Relaxed structures: P63/mmc PtSb(10-10) on Pa-3 MgTe2(110)

3 cells of PtSb(10-10) on 1 of MgTe2(110), with [1-21-3] along [001]; the film is strained by +4.2% and −2.2% in the plane and −0.9% along its normal. The learned potential PET-MAD placed the film on the substrate, for up to three pairs of terminations. DFT then relaxed up to 6 Å on each side of the interface, with the rest of the substrate held and the rest of the film rigid, and the same atoms of each slab alone.

The interface (18 Mg, 24 Pt, 24 Sb and 36 Te atoms), relaxed in r2SCAN+rVV10:
102
Lattice="7.0431 0 0 0 9.9604 0 0 0 50.4" pbc="T T F"
Te 4.68 4.923 7.104
Te 4.367 8.888 8.178
Te 2.595 1.087 8.259
Mg 6.939 0.112 8.737
Mg 7.023 5.008 8.651
Te 2.855 5.048 9.207
Te 6.169 2.602 9.74
Mg 3.378 2.477 10.729
Mg 3.574 7.519 10.678
Te 6.234 6.386 10.938
Te 0.875 8.564 10.859
Te 0.774 2.488 11.991
Te 4.297 0.016 12.136
Mg 0 0 13.286
Te 4.319 3.852 13.286
Mg 0 4.98 13.286
Te 2.724 6.108 13.286
Te 2.724 0 14.414
Te 6.246 7.47 14.648
Te 6.246 1.362 15.776
Mg 3.522 2.49 15.776
Te 0.797 3.618 15.776
Mg 3.522 7.47 15.776
Te 0.797 7.47 16.904
Te 4.319 4.98 17.138
Mg 0 0 18.266
Te 2.724 1.128 18.266
Mg 0 4.98 18.266
Te 4.319 8.832 18.266
Te 2.724 4.98 19.394
Te 6.246 2.49 19.628
Mg 3.522 2.49 20.756
Te 6.246 6.342 20.756
Mg 3.522 7.47 20.756
Te 0.797 8.598 20.756
Te 0.797 2.49 21.884
Te 4.319 0 22.118
Mg 0 0 23.246
Te 4.319 3.852 23.246
Mg 0 4.98 23.246
Te 2.724 6.108 23.246
Te 2.768 0.002 24.406
Te 6.309 7.519 24.642
Te 0.873 3.561 25.591
Mg 3.624 2.521 25.75
Mg 3.527 7.413 25.654
Te 6.28 1.369 26.006
Te 0.883 7.676 26.944
Te 4.372 5.014 26.971
Mg 0.047 5.137 27.718
Te 2.603 1.022 27.98
Mg 7.009 0.901 29.125
Te 2.694 5.005 29.319
Te 5.189 8.491 29.323
Sb 3.877 1.511 30.434
Sb 1.551 8.135 30.396
Sb 6.343 4.82 30.467
Pt 6.296 2.321 31.415
Pt 3.947 4.032 31.495
Pt 1.478 0.679 31.6
Pt 6.22 7.341 31.558
Pt 3.812 9.04 31.63
Pt 1.475 5.733 31.844
Sb 1.514 3.185 32.708
Sb 6.218 9.84 32.749
Sb 3.866 6.51 32.777
Sb 4.998 3.205 33.857
Sb 2.693 9.796 33.938
Sb 0.202 6.59 33.982
Pt 0.308 4.036 35.044
Pt 4.999 0.726 35.117
Pt 2.654 2.375 35.09
Pt 4.965 5.657 35.149
Pt 2.635 7.341 35.118
Pt 0.309 9.06 35.089
Sb 0.287 1.548 36.287
Sb 2.635 4.868 36.287
Sb 4.982 8.188 36.287
Sb 3.81 1.549 37.458
Sb 6.157 4.869 37.458
Sb 1.462 8.189 37.458
Pt 1.466 0.714 38.642
Pt 6.152 2.383 38.644
Pt 3.814 4.034 38.642
Pt 1.457 5.703 38.644
Pt 6.162 7.354 38.642
Pt 3.805 9.023 38.644
Sb 1.462 3.207 39.794
Sb 3.809 6.527 39.794
Sb 6.157 9.847 39.794
Sb 4.984 3.206 41.063
Sb 0.289 6.526 41.063
Sb 2.637 9.846 41.063
Pt 5.008 0.697 42.089
Pt 2.615 2.39 42.087
Pt 0.312 4.018 42.089
Pt 4.963 5.71 42.087
Pt 2.66 7.338 42.089
Pt 0.268 9.03 42.087
Sb 0.291 1.544 43.33
Sb 2.639 4.864 43.33
Sb 4.987 8.184 43.33

The strained slab of P63/mmc PtSb(10-10) alone (24 Pt and 24 Sb atoms), relaxed in r2SCAN+rVV10:
48
Lattice="7.0431 0 0 0 9.9604 0 0 0 26.88" pbc="T T F"
Sb 3.791 1.555 7.027
Sb 6.139 4.875 7.027
Sb 1.444 8.196 7.027
Pt 1.474 0.715 8.263
Pt 6.109 2.395 8.264
Pt 3.822 4.035 8.263
Pt 1.413 5.716 8.264
Pt 6.169 7.355 8.263
Pt 3.761 9.036 8.264
Sb 1.443 3.216 9.268
Sb 3.791 6.536 9.268
Sb 6.139 9.856 9.268
Sb 4.965 3.216 10.545
Sb 0.269 6.537 10.545
Sb 2.616 9.857 10.545
Pt 4.978 0.728 11.698
Pt 2.603 2.386 11.697
Pt 0.282 4.048 11.698
Pt 4.95 5.706 11.697
Pt 2.63 7.369 11.698
Pt 0.255 9.026 11.697
Sb 0.268 1.558 12.857
Sb 2.616 4.878 12.857
Sb 4.963 8.198 12.857
Sb 3.791 1.558 14.028
Sb 6.138 4.878 14.028
Sb 1.443 8.198 14.028
Pt 1.447 0.723 15.212
Pt 6.133 2.392 15.214
Pt 3.795 4.043 15.212
Pt 1.438 5.712 15.214
Pt 6.143 7.364 15.212
Pt 3.786 9.033 15.214
Sb 1.443 3.217 16.364
Sb 3.79 6.537 16.364
Sb 6.138 9.857 16.364
Sb 4.965 3.215 17.633
Sb 0.27 6.535 17.633
Sb 2.618 9.856 17.633
Pt 4.989 0.707 18.659
Pt 2.596 2.399 18.657
Pt 0.293 4.027 18.659
Pt 4.944 5.719 18.657
Pt 2.641 7.347 18.659
Pt 0.249 9.039 18.657
Sb 0.272 1.553 19.9
Sb 2.62 4.873 19.9
Sb 4.968 8.194 19.9
